Relaxed structures from a DFT study of F on O's site in a stack of amorphous HfO2 between TiN(001) electrodes

They can include metastable forms and reference structures, such as a clean host or a free molecule. Learned potentials proposed many of the starting structures, and made any amorphous part.

A periodic cell (FHf53N65O105Ti65), relaxed in r2SCAN:
289
Lattice="10.79 0 0 0 10.79 0 -0.3902 -0.1193 27.2244" pbc="T T T"
Ti 2.403 0.709 0.049
N 4.481 1.152 0.044
Ti 5.699 5.718 0.028
N 7.777 6.142 0.048
N 1.149 6.934 0.029
N 9.425 8.641 -0.002
N 0.324 0.306 0.058
Ti 6.539 1.667 0.066
N 8.628 1.983 0.064
Ti 10.69 2.302 0.091
Ti 8.166 4.06 0.064
Ti 1.622 4.923 0.055
Ti 9.852 6.551 0.082
Ti 3.241 7.334 0.053
Ti 7.322 8.132 0.065
Ti 0.745 9.032 0.101
Ti 4.876 9.876 0.075
Ti 9.074 10.765 0.113
N 2.402 0.73 2.132
Ti 4.477 1.145 2.123
N 6.545 1.571 2.136
Ti 8.623 1.981 2.15
N 10.702 2.387 2.129
Ti 2 2.794 2.093
N 4.059 3.225 2.087
Ti 6.125 3.631 2.088
N 8.202 4.056 2.13
Ti 10.292 4.471 2.087
N 1.575 4.872 2.11
Ti 3.627 5.3 2.08
N 5.711 5.712 2.091
Ti 7.784 6.134 2.139
N 9.864 6.54 2.142
Ti 1.153 6.94 2.143
N 3.23 7.367 2.111
Ti 5.314 7.79 2.127
N 7.372 8.207 2.123
Ti 9.445 8.608 2.078
Ti 2.817 9.446 2.051
N 4.882 9.864 2.138
Ti 6.945 10.299 2.066
Ti 0.325 0.325 2.16
N 0.741 9.029 2.156
N 9.039 10.701 2.153
N 4.47 1.151 4.249
Ti 10.696 2.389 4.224
N 1.983 2.805 4.223
Ti 4.054 3.228 4.204
N 6.128 3.637 4.213
Ti 8.205 4.049 4.228
N 10.285 4.466 4.223
Ti 1.581 4.877 4.205
N 3.64 5.294 4.222
Ti 5.702 5.713 4.216
N 7.795 6.128 4.236
N 1.154 6.956 4.228
Ti 3.225 7.382 4.221
N 5.307 7.788 4.214
Ti 7.387 8.219 4.242
N 9.455 8.619 4.246
Ti 0.738 9.043 4.245
N 2.816 9.45 4.237
Ti 4.888 9.859 4.242
N 6.962 10.278 4.238
N 0.324 0.318 4.269
Ti 2.402 0.721 4.26
Ti 6.55 1.549 4.256
N 8.623 1.974 4.252
Ti 9.872 6.547 4.258
Ti 9.036 10.687 4.279
N 6.548 1.555 6.35
N 4.051 3.219 6.328
Ti 6.129 3.623 6.327
N 8.209 4.042 6.332
Ti 10.299 4.467 6.337
N 5.721 5.709 6.301
Ti 7.801 6.114 6.346
Ti 1.135 6.961 6.307
N 3.232 7.373 6.309
Ti 5.331 7.797 6.3
N 7.396 8.202 6.341
N 4.891 9.87 6.349
Ti 0.32 0.333 6.379
N 2.386 0.751 6.362
Ti 4.459 1.173 6.396
Ti 8.616 1.982 6.361
N 10.69 2.393 6.381
Ti 1.965 2.802 6.35
N 1.567 4.882 6.362
Ti 3.651 5.267 6.38
N 9.875 6.535 6.353
Ti 9.475 8.609 6.394
N 0.737 9.041 6.351
Ti 2.806 9.47 6.418
Ti 6.965 10.269 6.394
N 9.038 10.691 6.392
Ti 3.238 7.351 8.278
Ti 2.331 0.785 8.423
Ti 6.561 1.54 8.402
Ti 4.05 3.295 8.402
N 6.127 3.628 8.385
Ti 8.204 3.98 8.388
N 10.289 4.465 8.436
Ti 5.717 5.737 8.355
Ti 9.964 6.504 8.416
N 1.17 6.973 8.416
N 5.315 7.791 8.405
Ti 7.385 8.226 8.393
Ti 0.728 9.002 8.4
Ti 4.942 9.797 8.394
N 4.449 1.174 8.548
N 8.586 1.959 8.545
Ti -0.111 2.453 8.517
N 1.962 2.828 8.46
Ti 1.527 4.883 8.487
N 3.639 5.337 8.524
N 7.812 6.107 8.477
N 2.834 9.425 8.541
Ti 9.033 10.703 8.464
N 0.322 0.336 8.573
N 9.498 8.605 8.579
N 6.964 10.239 8.585
O 5.735 5.755 10.422
O 10.413 2.297 10.523
O 8.201 4.047 10.451
O 7.633 8.136 10.481
O 0.759 9.222 10.531
O 2.44 0.578 10.636
O 6.538 1.287 10.586
O 1.67 5.191 10.584
Hf 7.688 5.974 10.608
O 9.843 6.477 10.6
Hf 2.842 9.258 10.649
Hf 4.447 1.413 10.685
O 4.061 3.35 10.668
Hf 3.765 5.35 10.691
O 4.798 10.045 10.651
O 9.01 10.651 10.709
O 3.432 7.39 11.15
Hf 9.713 8.495 11.133
Hf 0.322 0.582 11.201
Hf 8.339 2.208 11.2
Hf 6.781 9.883 11.246
Hf 0.51 5.59 12.143
O 5.714 8.457 12.539
O 8.338 9.003 12.634
O 7.237 3.016 12.717
O 7.652 6.117 12.681
O 1.297 1.355 12.827
O 4.171 1.594 12.78
O 9.597 1.564 12.81
O 4.22 5.41 12.796
O 10.48 7.414 12.768
O 2.633 9.263 12.849
O -0.098 9.924 12.801
O 6.965 0.243 12.961
O 9.994 4.317 12.975
O 1.873 3.969 13.052
Hf 3.993 7.469 13.239
O 1.846 6.59 13.511
Hf 3.778 3.566 13.582
Hf 2.8 0.415 13.758
Hf 7.805 4.452 13.826
Hf 7.2 7.77 13.809
Hf 8.963 10.653 13.789
Hf 0.372 2.841 13.954
Hf 0.817 8.471 14.097
O 5.48 7.18 14.695
Hf 6.118 0.712 14.785
O 4.431 10.283 14.794
O 2.502 2.184 14.882
O 7.39 9.399 15.018
O 5.059 2.37 15.108
O 6.279 4.698 15.059
O 8.061 1.184 15.155
O 2.953 7.846 15.163
O 1.776 10.129 15.208
O 9.95 9.567 15.296
O 8.945 3.86 15.379
O 0.572 4.6 15.424
O 3.477 4.551 15.399
O 8.178 6.551 15.385
O -0.077 1.537 15.499
Hf 2.017 5.96 15.56
O 0.291 7.15 15.794
Hf 9.737 5.503 16.396
Hf 6.206 6.158 16.37
Hf 3.737 9.279 16.421
Hf 3.633 2.814 16.536
Hf 0.402 10.619 16.65
Hf 9.029 2.282 16.65
O 6.269 -0.022 16.756
Hf 8.036 9.608 16.938
F 3.321 0.707 16.976
O 4.77 7.689 17.149
O 9.353 0.414 17.406
O 2.114 6.365 17.641
O 7.366 2.408 17.695
O 10.205 3.621 17.697
O 4.953 5.046 17.71
O 7.643 5.249 17.708
O 2.003 9.311 17.703
O 7.249 7.881 17.851
O 4.918 2.408 18.019
O 2.376 3.624 17.953
O 10.154 9.095 17.993
O 1.133 1.091 18.083
O 10.042 6.396 18.262
O 4.465 9.908 18.414
Hf 0.803 7.709 18.49
Hf 5.991 0.789 18.708
Hf 6.37 3.82 18.698
O 7.613 10.392 18.865
Hf 3.288 5.245 18.954
Hf 2.681 0.071 19.126
Hf 0.714 2.875 19.1
Hf 5.406 8.116 19.06
Hf 8.307 6.499 19.41
Hf 9.54 10.363 19.626
O 9.771 1.584 19.766
O 3.8 7.064 19.911
O 6.35 6.599 20.041
O 6.826 2.106 20.092
O 0.746 10.074 20.104
O 4.437 0.975 20.197
O 4.698 4.214 20.207
O 7.622 4.526 20.228
O 8.641 8.454 20.197
O 1.967 1.637 20.428
O 2.074 4.357 20.385
O 1.158 7.074 20.357
O 10.363 3.809 20.53
O 5.96 9.378 20.583
Hf 8.56 2.793 20.846
O 3.063 9.639 20.763
O 9.37 6.234 21.186
Hf 3.43 2.857 21.504
Hf 0.442 5.346 21.506
Hf 5.752 5.36 21.688
Hf 2.788 7.636 21.77
Hf 4.73 10.444 21.836
O 9.084 10.609 21.774
Hf 1.51 -0.007 21.876
Hf 7.666 9.061 21.854
O 3.296 0.96 22.559
O 4.162 6.162 22.645
O 6.664 7.229 22.602
O 8.42 2.364 22.748
O 4.979 3.508 22.687
O 4.298 8.653 22.749
O 1.711 6.242 22.816
O 2.211 3.554 22.946
O 1.728 9.112 22.92
O 6.454 10.381 22.949
O 0.528 1.224 23.049
O 7.094 4.779 23.016
O 10.078 4.796 23.108
Hf 8.552 6.193 23.067
O 9.001 8.201 23.098
Hf 9.432 1.014 23.616
Hf 2.955 5.239 24.312
Hf 5.167 7.558 24.307
Hf 5.94 3.594 24.623
Hf 1.727 2.396 24.704
O 8.565 10.517 24.948
O 5.123 5.561 24.975
O 9.253 6.388 25.049
O 3.087 7.26 24.97
Hf 2.319 9.276 24.999
O 6.118 1.612 25.053
O 10.34 2.306 25.059
O 3.612 3.313 25.086
Hf 9.845 4.328 25.12
O 1.192 4.575 25.147
O 6.94 8.275 25.1
Hf 9.207 8.473 25.125
O 4.542 9.541 25.107
Hf 6.398 10.444 25.079
O 2.122 0.506 25.153
O 7.864 3.886 25.236
O 0.335 8.933 25.208
N 5.73 3.56 27.049
N 1.607 2.639 27.051
N 2.432 9.297 27.141
Ti 3.681 3.094 27.214
N 9.903 4.334 27.213
N 3.244 5.184 27.162
N 4.92 7.657 27.188
N 6.568 10.207 27.18

A periodic cell (FHf53N65O105Ti65), relaxed in HSE06:
289
Lattice="10.79 0 0 0 10.79 0 -0.3902 -0.1193 27.2244" pbc="T T T"
Ti 4.09 3.238 0.025
N 10.293 4.456 0.018
N 5.312 7.789 0.013
N 9.394 8.66 0.018
N 0.326 0.309 0.077
Ti 2.383 0.709 0.068
N 4.482 1.15 0.088
Ti 6.555 1.68 0.078
N 8.615 1.987 0.097
Ti 10.686 2.268 0.136
Ti 8.13 4.087 0.094
Ti 1.657 4.917 0.092
Ti 5.655 5.72 0.071
N 7.782 6.152 0.088
Ti 9.873 6.597 0.076
N 1.141 6.938 0.061
Ti 3.231 7.342 0.082
Ti 7.342 8.11 0.095
Ti 0.69 9.07 0.13
Ti 4.907 9.891 0.102
Ti 9.07 10.755 0.142
Ti 2.832 9.445 2.036
N 2.393 0.734 2.143
Ti 4.482 1.114 2.148
N 10.694 2.398 2.134
Ti 1.977 2.795 2.102
N 4.053 3.234 2.091
Ti 6.146 3.598 2.079
N 8.202 4.06 2.139
Ti 10.278 4.51 2.096
N 1.571 4.871 2.118
Ti 3.607 5.332 2.064
N 5.715 5.716 2.106
N 3.226 7.368 2.13
N 7.37 8.209 2.129
Ti 9.461 8.573 2.062
Ti 6.902 10.336 2.056
Ti 0.324 0.331 2.194
N 6.549 1.574 2.159
Ti 8.639 2.017 2.168
Ti 7.807 6.116 2.177
N 9.861 6.548 2.16
Ti 1.137 6.924 2.172
Ti 5.314 7.824 2.173
N 0.747 9.032 2.17
N 4.87 9.861 2.159
N 9.041 10.706 2.157
N 4.466 1.15 4.241
N 8.617 1.972 4.246
Ti 10.7 2.353 4.182
N 1.991 2.803 4.23
Ti 4.064 3.257 4.169
N 6.127 3.633 4.22
Ti 8.179 4.042 4.217
N 10.282 4.47 4.22
Ti 1.623 4.864 4.175
N 3.633 5.293 4.222
Ti 5.657 5.727 4.215
N 7.793 6.133 4.234
N 1.153 6.962 4.224
Ti 3.241 7.376 4.224
N 5.308 7.79 4.207
N 9.453 8.618 4.248
Ti 0.738 9.088 4.216
N 2.816 9.453 4.237
Ti 4.872 9.823 4.244
N 6.956 10.276 4.235
N 0.33 0.321 4.27
Ti 2.384 0.722 4.281
Ti 6.56 1.517 4.295
Ti 9.877 6.577 4.3
Ti 7.364 8.239 4.265
Ti 9.059 10.684 4.309
N 2.381 0.76 6.346
N 6.554 1.561 6.332
Ti 8.583 2.013 6.341
Ti 1.98 2.794 6.332
N 4.048 3.214 6.303
Ti 6.103 3.598 6.318
N 8.206 4.043 6.326
Ti 10.323 4.504 6.317
N 1.565 4.875 6.341
N 5.722 5.706 6.29
Ti 7.84 6.091 6.316
N 9.872 6.524 6.346
Ti 1.096 6.95 6.269
N 3.229 7.366 6.299
Ti 5.344 7.798 6.254
N 7.403 8.197 6.34
N 0.73 9.043 6.334
N 4.893 9.867 6.341
Ti 0.299 0.329 6.35
Ti 4.481 1.196 6.375
N 10.687 2.39 6.372
Ti 3.632 5.222 6.402
Ti 9.489 8.563 6.399
Ti 2.792 9.485 6.436
Ti 6.965 10.291 6.394
N 9.031 10.691 6.382
Ti 3.252 7.351 8.228
N 6.124 3.626 8.347
Ti 5.696 5.749 8.324
Ti 2.299 0.763 8.379
Ti 6.579 1.499 8.358
N 1.959 2.831 8.415
Ti 4.05 3.333 8.388
Ti 8.208 3.963 8.367
N 10.286 4.458 8.402
Ti 9.959 6.511 8.373
N 1.167 6.972 8.379
N 5.311 7.793 8.383
Ti 7.338 8.241 8.36
Ti 0.777 8.993 8.384
Ti 4.899 9.761 8.369
Ti 9.077 10.709 8.422
N 0.328 0.329 8.533
N 4.439 1.167 8.518
N 8.587 1.951 8.52
Ti 10.661 2.461 8.505
Ti 1.542 4.872 8.461
N 3.629 5.354 8.508
N 7.807 6.108 8.45
N 2.836 9.418 8.53
N 9.505 8.609 8.565
N 6.951 10.229 8.567
O 8.196 4.043 10.4
O 5.735 5.759 10.379
O 7.62 8.135 10.444
O 10.416 2.285 10.484
O 0.755 9.239 10.506
O 2.435 0.579 10.607
O 6.538 1.283 10.565
Hf 4.445 1.419 10.642
O 4.066 3.355 10.606
O 1.666 5.19 10.559
Hf 7.688 5.973 10.581
O 9.826 6.475 10.568
Hf 2.841 9.26 10.633
O 4.798 10.052 10.629
Hf 3.763 5.354 10.664
O 9.011 10.652 10.681
Hf 9.706 8.496 11.078
Hf 0.324 0.579 11.205
Hf 8.341 2.205 11.17
O 3.428 7.392 11.168
Hf 6.78 9.886 11.225
Hf 0.52 5.591 12.127
O 5.716 8.457 12.531
O 8.341 8.999 12.601
O 4.146 1.613 12.744
O 7.271 3.037 12.683
O 7.654 6.119 12.661
O 10.511 7.427 12.714
O 1.3 1.347 12.828
O 9.604 1.552 12.772
O 4.216 5.399 12.774
O 2.635 9.272 12.842
O -0.099 9.925 12.783
O 6.965 0.235 12.954
O 1.871 3.973 13.041
O 10.007 4.323 12.971
Hf 3.991 7.462 13.228
O 1.846 6.587 13.51
Hf 3.773 3.565 13.583
Hf 2.813 0.422 13.76
Hf 7.814 4.461 13.82
Hf 7.201 7.774 13.789
Hf 8.967 10.647 13.77
Hf 0.384 2.846 13.951
Hf 0.816 8.478 14.073
O 5.491 7.175 14.681
Hf 6.134 0.698 14.79
O 4.435 10.285 14.803
O 2.503 2.192 14.873
O 7.418 9.396 15.011
O 8.072 1.191 15.129
O 5.049 2.347 15.091
O 6.282 4.687 15.05
O 2.959 7.836 15.154
O 1.79 10.123 15.208
O 9.979 9.566 15.271
O 8.949 3.862 15.376
O 3.474 4.546 15.399
O 0.575 4.593 15.427
O 8.172 6.534 15.37
O -0.069 1.542 15.496
Hf 2.011 5.962 15.557
O 0.289 7.138 15.781
Hf 9.741 5.495 16.396
Hf 6.209 6.148 16.357
Hf 3.725 9.267 16.418
Hf 3.639 2.814 16.535
Hf 9.03 2.279 16.641
Hf 0.405 10.621 16.642
O 6.298 -0.022 16.756
Hf 8.042 9.604 16.95
F 3.316 0.714 16.984
O 4.776 7.687 17.145
O 9.355 0.409 17.384
O 2.106 6.354 17.647
O 7.374 2.416 17.695
O 10.206 3.612 17.697
O 4.953 5.047 17.717
O 7.636 5.256 17.713
O 2.002 9.305 17.708
O 7.248 7.883 17.862
O 4.931 2.41 18.011
O 2.386 3.61 17.967
O 10.16 9.101 18
O 1.131 1.079 18.095
O 10.034 6.401 18.26
O 4.467 9.902 18.402
Hf 0.802 7.7 18.496
Hf 6.003 0.792 18.703
Hf 6.369 3.823 18.702
O 7.627 10.397 18.867
Hf 3.288 5.236 18.966
Hf 2.684 0.066 19.132
Hf 0.713 2.864 19.106
Hf 5.403 8.111 19.059
Hf 8.3 6.502 19.418
Hf 9.547 10.359 19.645
O 9.775 1.581 19.771
O 3.799 7.057 19.918
O 6.827 2.111 20.085
O 6.35 6.603 20.052
O 0.751 10.078 20.127
O 4.444 0.957 20.184
O 4.695 4.217 20.223
O 7.615 4.527 20.235
O 8.646 8.453 20.209
O 1.976 1.634 20.437
O 2.071 4.349 20.4
O 1.157 7.065 20.362
O 10.363 3.81 20.534
O 5.968 9.373 20.584
Hf 8.563 2.795 20.843
O 3.067 9.634 20.77
O 9.361 6.228 21.203
Hf 3.421 2.862 21.533
Hf 0.436 5.347 21.52
Hf 5.751 5.36 21.707
Hf 2.79 7.638 21.784
Hf 4.737 10.434 21.83
O 9.073 10.603 21.781
Hf 1.527 -0.006 21.894
Hf 7.666 9.056 21.868
O 3.313 0.958 22.553
O 6.668 7.221 22.617
O 8.444 2.364 22.741
O 4.969 3.53 22.709
O 4.165 6.173 22.668
O 1.719 6.234 22.819
O 4.305 8.653 22.754
O 1.748 9.115 22.939
O 2.215 3.544 22.982
O 7.092 4.779 23.037
O 6.445 10.364 22.969
O 0.529 1.193 23.084
O 10.084 4.813 23.137
Hf 8.549 6.191 23.086
O 8.992 8.197 23.123
Hf 9.434 1.017 23.635
Hf 2.954 5.242 24.333
Hf 5.158 7.564 24.318
Hf 5.935 3.606 24.655
Hf 1.724 2.406 24.758
O 5.118 5.572 24.995
O 3.089 7.263 24.989
Hf 2.313 9.277 25.042
O 8.558 10.52 24.961
O 6.12 1.621 25.08
O 10.335 2.316 25.081
O 3.611 3.322 25.121
O 9.25 6.388 25.077
O 6.926 8.277 25.133
O 4.535 9.537 25.135
Hf 6.39 10.448 25.108
O 2.126 0.515 25.193
Hf 9.844 4.338 25.16
O 1.191 4.576 25.178
Hf 9.201 8.47 25.15
O 0.331 8.945 25.239
O 7.86 3.902 25.275
N 1.613 2.639 27.071
N 5.723 3.573 27.063
N 3.241 5.193 27.158
N 2.43 9.306 27.165
N 6.575 10.211 27.207
